Relaxed structures: Zr2PdAl3

A uniaxial stress strained Zr2PdAl3 along [1-100]. Positive strain is tensile. Indices refer to the conventional cell of the ordered crystal (R-3m). On the cubic axes of the simpler crystal in which Al and Pd aren't told apart, [1-100] is of the type <211>. The atoms and the rest of the lattice relaxed, so that the only stress is the imposed one.

Zr2PdAl3 (R-3m), relaxed in r2SCAN+D3(BJ)-ATM (our DFT code):
{"group": "R-3m", "cell": {"a": 5.326, "c": 12.579}, "sites": [["Al", "9d", 0, 0.5, 0.5], ["Pd", "3a", 0, 0, 0], ["Zr", "6c", 0, 0, 0.3747]]}

Zr2PdAl3 (R-3m), relaxed in r2SCAN-L (VASP):
{"group": "R-3m", "cell": {"a": 5.334, "c": 12.623}, "sites": [["Al", "9d", 0, 0.5, 0.5], ["Pd", "3a", 0, 0, 0], ["Zr", "6c", 0, 0, 0.3748]]}

Zr2PdAl3 (R-3m), relaxed in optB88-vdW (SIESTA):
{"group": "R-3m", "cell": {"a": 5.384, "c": 12.677}, "sites": [["Al", "9d", 0, 0.5, 0.5], ["Pd", "3a", 0, 0, 0], ["Zr", "6c", 0, 0, 0.3753]]}

Zr2PdAl3 (R-3m), -1.5% uniaxial strain along [1-100], relaxed in r2SCAN (our DFT code):
{"group": "C2/m", "cell": {"a": 8.974, "b": 5.359, "c": 5.201, "beta": 124.44}, "sites": [["Al", "2c", 0, 0, 0.5], ["Al", "4e", 0.25, 0.25, 0], ["Pd", "2a", 0, 0, 0], ["Zr", "4i", 0.1254, 0.5, 0.3745]]}

Zr2PdAl3 (R-3m), -1.5% uniaxial strain along [1-100], relaxed in PBEsol (our DFT code):
{"group": "C2/m", "cell": {"a": 8.899, "b": 5.336, "c": 5.164, "beta": 124.26}, "sites": [["Al", "2c", 0, 0, 0.5], ["Al", "4e", 0.25, 0.25, 0], ["Pd", "2a", 0, 0, 0], ["Zr", "4i", 0.1246, 0.5, 0.3748]]}

Zr2PdAl3 (R-3m), -1.5% uniaxial strain along [1-100], relaxed in HSE06 (our DFT code):
{"group": "C2/m", "cell": {"a": 8.941, "b": 5.363, "c": 5.188, "beta": 124.22}, "sites": [["Al", "2c", 0, 0, 0.5], ["Al", "4e", 0.25, 0.25, 0], ["Pd", "2a", 0, 0, 0], ["Zr", "4i", 0.1258, 0.5, 0.3745]]}

Zr2PdAl3 (R-3m), -1.5% uniaxial strain along [1-100], relaxed in optB88-vdW (SIESTA):
{"group": "C2/m", "cell": {"a": 9.023, "b": 5.401, "c": 5.234, "beta": 124.36}, "sites": [["Al", "2c", 0, 0, 0.5], ["Al", "4e", 0.25, 0.25, 0], ["Pd", "2a", 0, 0, 0], ["Zr", "4i", 0.1246, 0.5, 0.3747]]}

Zr2PdAl3 (R-3m), +1.5% uniaxial strain along [1-100], relaxed in r2SCAN (our DFT code):
{"group": "C2/m", "cell": {"a": 8.943, "b": 5.331, "c": 5.231, "beta": 122.71}, "sites": [["Al", "2c", 0, 0, 0.5], ["Al", "4e", 0.25, 0.25, 0], ["Pd", "2a", 0, 0, 0], ["Zr", "4i", 0.1255, 0.5, 0.3748]]}

Zr2PdAl3 (R-3m), +1.5% uniaxial strain along [1-100], relaxed in PBEsol (our DFT code):
{"group": "C2/m", "cell": {"a": 8.864, "b": 5.307, "c": 5.189, "beta": 122.48}, "sites": [["Al", "2c", 0, 0, 0.5], ["Al", "4e", 0.25, 0.25, 0], ["Pd", "2a", 0, 0, 0], ["Zr", "4i", 0.1248, 0.5, 0.3759]]}

Zr2PdAl3 (R-3m), +1.5% uniaxial strain along [1-100], relaxed in HSE06 (our DFT code):
{"group": "C2/m", "cell": {"a": 8.914, "b": 5.336, "c": 5.219, "beta": 122.5}, "sites": [["Al", "2c", 0, 0, 0.5], ["Al", "4e", 0.25, 0.25, 0], ["Pd", "2a", 0, 0, 0], ["Zr", "4i", 0.1257, 0.5, 0.3739]]}

Zr2PdAl3 (R-3m), +1.5% uniaxial strain along [1-100], relaxed in optB88-vdW (SIESTA):
{"group": "C2/m", "cell": {"a": 8.987, "b": 5.37, "c": 5.258, "beta": 122.57}, "sites": [["Al", "2c", 0, 0, 0.5], ["Al", "4e", 0.25, 0.25, 0], ["Pd", "2a", 0, 0, 0], ["Zr", "4i", 0.1248, 0.5, 0.3759]]}

Zr2PdAl3 (R-3m), +3% uniaxial strain along [1-100], relaxed in r2SCAN (our DFT code):
{"group": "C2/m", "cell": {"a": 8.927, "b": 5.32, "c": 5.246, "beta": 121.85}, "sites": [["Al", "2c", 0, 0, 0.5], ["Al", "4e", 0.25, 0.25, 0], ["Pd", "2a", 0, 0, 0], ["Zr", "4i", 0.1255, 0.5, 0.375]]}

Zr2PdAl3 (R-3m), +3% uniaxial strain along [1-100], relaxed in PBEsol (our DFT code):
{"group": "C2/m", "cell": {"a": 8.847, "b": 5.296, "c": 5.201, "beta": 121.58}, "sites": [["Al", "2c", 0, 0, 0.5], ["Al", "4e", 0.25, 0.25, 0], ["Pd", "2a", 0, 0, 0], ["Zr", "4i", 0.1249, 0.5, 0.3767]]}

Zr2PdAl3 (R-3m), +3% uniaxial strain along [1-100], relaxed in r2SCAN+D3(BJ)-ATM (our DFT code):
{"group": "C2/m", "cell": {"a": 8.901, "b": 5.301, "c": 5.228, "beta": 121.88}, "sites": [["Al", "2c", 0, 0, 0.5], ["Al", "4e", 0.25, 0.25, 0], ["Pd", "2a", 0, 0, 0], ["Zr", "4i", 0.1254, 0.5, 0.3752]]}

Zr2PdAl3 (R-3m), +3% uniaxial strain along [1-100], relaxed in r2SCAN-L (VASP):
{"group": "C2/m", "cell": {"a": 8.931, "b": 5.307, "c": 5.243, "beta": 121.98}, "sites": [["Al", "2c", 0, 0, 0.5], ["Al", "4e", 0.25, 0.25, 0], ["Pd", "2a", 0, 0, 0], ["Zr", "4i", 0.1254, 0.5, 0.3753]]}

Zr2PdAl3 (R-3m), +3% uniaxial strain along [1-100], relaxed in HSE06 (our DFT code):
{"group": "C2/m", "cell": {"a": 8.903, "b": 5.325, "c": 5.237, "beta": 121.67}, "sites": [["Al", "2c", 0, 0, 0.5], ["Al", "4e", 0.25, 0.25, 0], ["Pd", "2a", 0, 0, 0], ["Zr", "4i", 0.1256, 0.5, 0.3735]]}

Zr2PdAl3 (R-3m), +3% uniaxial strain along [1-100], relaxed in optB88-vdW (SIESTA):
{"group": "C2/m", "cell": {"a": 8.97, "b": 5.357, "c": 5.27, "beta": 121.68}, "sites": [["Al", "2c", 0, 0, 0.5], ["Al", "4e", 0.25, 0.25, 0], ["Pd", "2a", 0, 0, 0], ["Zr", "4i", 0.125, 0.5, 0.3768]]}

Zr2PdAl3 (R-3m), +3% uniaxial strain along [1-100], other dimensions held, relaxed in r2SCAN (our DFT code):
{"group": "C2/m", "cell": {"a": 8.99, "b": 5.345, "c": 5.271, "beta": 122.21}, "sites": [["Al", "2c", 0, 0, 0.5], ["Al", "4e", 0.25, 0.25, 0], ["Pd", "2a", 0, 0, 0], ["Zr", "4i", 0.1255, 0.5, 0.3747]]}

Zr2PdAl3 (R-3m), +3% uniaxial strain along [1-100], other dimensions held, relaxed in PBEsol (our DFT code):
{"group": "C2/m", "cell": {"a": 8.914, "b": 5.32, "c": 5.232, "beta": 122.0}, "sites": [["Al", "2c", 0, 0, 0.5], ["Al", "4e", 0.25, 0.25, 0], ["Pd", "2a", 0, 0, 0], ["Zr", "4i", 0.125, 0.5, 0.3761]]}

Zr2PdAl3 (R-3m), +3% uniaxial strain along [1-100], other dimensions held, relaxed in HSE06 (our DFT code):
{"group": "C2/m", "cell": {"a": 8.959, "b": 5.349, "c": 5.259, "beta": 121.98}, "sites": [["Al", "2c", 0, 0, 0.5], ["Al", "4e", 0.25, 0.25, 0], ["Pd", "2a", 0, 0, 0], ["Zr", "4i", 0.1257, 0.5, 0.3735]]}

Zr2PdAl3 (R-3m), +3% uniaxial strain along [1-100], other dimensions held, relaxed in optB88-vdW (SIESTA):
{"group": "C2/m", "cell": {"a": 9.037, "b": 5.384, "c": 5.302, "beta": 122.1}, "sites": [["Al", "2c", 0, 0, 0.5], ["Al", "4e", 0.25, 0.25, 0], ["Pd", "2a", 0, 0, 0], ["Zr", "4i", 0.125, 0.5, 0.3763]]}
